Relaxed surfaces of Ni3Se2 (R32)

Miller indices refer to the conventional cell with roughly a = 6.0 Å, c = 7.2 Å. A slab's termination, or an adsorbate's site, needn't be the most stable one. Unless it was free, the lattice is the bulk crystal's, which may come from another functional.

A (01-12) slab (30 Ni and 20 Se atoms), relaxed in r2SCAN with the first 24 atoms held:
50
Lattice="4.2047 0 0 0 11.952 0 0 0 28.7699" pbc="T T F"
Se 3.061 0 11.385
Se 3.061 5.976 11.385
Se 1.017 2.988 11.469
Se 1.017 8.964 11.469
Ni 0.967 0.739 12.174
Ni 0.967 6.715 12.174
Ni 4.121 4.497 12.906
Ni 4.121 10.473 12.906
Ni 3.07 0.739 13.638
Ni 3.07 6.715 13.638
Se 3.019 2.988 14.343
Se 3.019 8.964 14.343
Se 0.975 0 14.427
Se 0.975 5.976 14.427
Ni 0.925 3.727 15.132
Ni 0.925 9.703 15.132
Ni 4.079 1.509 15.864
Ni 4.079 7.485 15.864
Ni 3.028 3.727 16.596
Ni 3.028 9.703 16.596
Se 2.977 0 17.301
Se 2.977 5.976 17.301
Se 0.933 2.988 17.385
Se 0.933 8.964 17.385
Se 3.24 9.385 7.985
Se 0.981 6.049 8.112
Se 1.03 0.244 8.299
Se 3.134 3.091 8.405
Ni 3.112 5.411 8.878
Ni 3.138 11.46 8.937
Ni 2.155 7.761 8.993
Ni 1.038 9.937 9.035
Ni 1.024 3.877 9.154
Ni 4.191 1.588 9.896
Ni 0.046 7.41 9.988
Ni 3.09 9.631 10.62
Ni 3.108 3.723 10.706
Ni 0.886 0.735 18.063
Ni 0.904 6.642 18.15
Ni 3.948 4.422 18.784
Ni 4.008 10.551 18.873
Ni 2.971 0.887 19.615
Ni 2.956 6.948 19.736
Ni 1.839 4.772 19.778
Ni 0.856 8.471 19.833
Ni 0.883 2.422 19.892
Se 0.861 0.102 20.363
Se 2.965 9.207 20.47
Se 3.014 3.059 20.657
Se 0.754 6.397 20.786

A (01-12) slab (15 Ni and 10 Se atoms), relaxed in r2SCAN:
25
Lattice="4.2047 0 0 0 5.976 0 0 0 28.8537" pbc="T T F"
Se 3.181 5.901 7.036
Ni 1.08 0.459 7.814
Ni 4.022 4.536 8.675
Ni 3.114 0.795 9.233
Se 2.965 3.001 9.915
Se 1.018 0.056 10.08
Ni 0.908 3.769 10.746
Ni 4.076 1.547 11.459
Ni 3.019 3.753 12.187
Se 2.978 0.027 12.904
Se 0.927 3.014 12.994
Ni 0.88 0.762 13.691
Ni 4.037 4.531 14.427
Ni 2.989 0.762 15.162
Se 0.89 0.027 15.95
Se 2.942 3.014 15.86
Ni 0.849 3.753 16.667
Ni 3.997 1.547 17.394
Ni 2.961 3.769 18.108
Se 2.851 0.056 18.773
Se 0.903 3.001 18.938
Ni 0.755 0.795 19.621
Ni 4.051 4.536 20.179
Ni 2.788 0.459 21.04
Se 0.688 5.901 21.818

A (10-11) slab (12 Ni and 8 Se atoms), relaxed in r2SCAN:
20
Lattice="4.2047 0 0 -0.042 4.2045 0 0 0 28.7546" pbc="T T F"
Se 3.163 3.127 6.909
Ni 1.065 4.065 7.198
Ni 3.148 1.021 8.037
Ni 4.08 3.124 9.134
Se 1.029 1.068 9.161
Se 2.994 3.065 11.202
Ni 0.9 4.151 11.225
Ni 3.049 0.971 12.273
Ni 4.059 3.088 13.313
Se 0.953 1.005 13.356
Se 2.957 3.029 15.398
Ni 0.863 4.107 15.442
Ni 3.012 0.934 16.481
Ni 4.015 3.05 17.53
Se 0.918 0.968 17.553
Se 2.894 2.952 19.594
Ni 0.827 4.085 19.621
Ni 2.963 0.834 20.717
Ni 4.103 2.887 21.556
Se 0.857 0.798 21.846

A (21-31) slab (18 Ni and 12 Se atoms), relaxed in r2SCAN with the first 12 atoms held:
30
Lattice="4.2047 0 0 -0.1261 9.3635 0 0 0 24.8389" pbc="T T F"
Se 0.933 8.898 10.297
Ni 0.967 3.242 10.766
Se 3.061 2.258 11.215
Ni 3.07 4.629 11.233
Ni 4.079 6.985 11.214
Se 0.975 5.141 12.185
Ni 0.883 8.849 12.654
Ni 3.112 0.872 13.121
Ni 4.121 3.228 13.101
Se 2.977 7.865 13.103
Se 1.017 1.384 14.073
Ni 0.925 5.092 14.541
Se 1.99 8.493 6.976
Ni -0.102 9.302 7.364
Ni 2.137 1.159 8.084
Se 0.945 3.09 8.113
Ni 0.979 7.113 8.779
Ni 3.023 3.494 9.006
Se 3.108 5.964 9.241
Ni 2.993 8.416 9.3
Ni 0.009 1.34 9.388
Se 2.993 4.108 14.958
Ni 4.02 8.847 15.038
Ni 3.026 6.481 15.059
Se 0.905 6.924 16.062
Ni 0.979 1.348 16.464
Ni -0.043 4.95 16.754
Se 3.101 0.405 16.92
Ni 3.067 2.724 16.895
Se 0.96 3.234 17.851

A (11-23) slab (18 Ni and 12 Se atoms), relaxed in r2SCAN with the first 10 atoms held:
30
Lattice="4.2047 0 0 0.042 9.4394 0 0 0 24.3592" pbc="T T F"
Se 3.019 0.533 10.735
Ni 3.07 4.294 11.234
Ni 0.925 0.988 11.716
Ni 4.121 8.092 11.716
Se 0.975 3.345 11.751
Se 3.019 6.208 12.608
Ni 3.028 0.53 13.106
Ni 4.079 4.327 13.589
Ni 0.925 6.663 13.589
Se 0.975 9.02 13.624
Se 3.018 7.75 6.996
Se 0.304 1.328 7.621
Ni 0.88 8.474 7.893
Ni 4.037 6.139 8.189
Ni 2.339 1.141 8.598
Se 3.034 4.237 8.865
Ni 3.053 8.124 9.316
Ni 4.185 2.395 9.751
Ni 0.974 4.755 9.859
Se 1.003 7.119 9.892
Se 3.022 2.419 14.508
Ni 3.018 6.279 15.07
Ni 3.869 0.378 15.439
Ni 0.936 2.825 15.523
Se 0.913 5.247 15.519
Ni 0.921 7.654 15.853
Ni 1.706 0.393 16.7
Se 3.051 7.987 16.804
Ni 3.066 2.339 16.861
Se 0.927 2.202 17.798
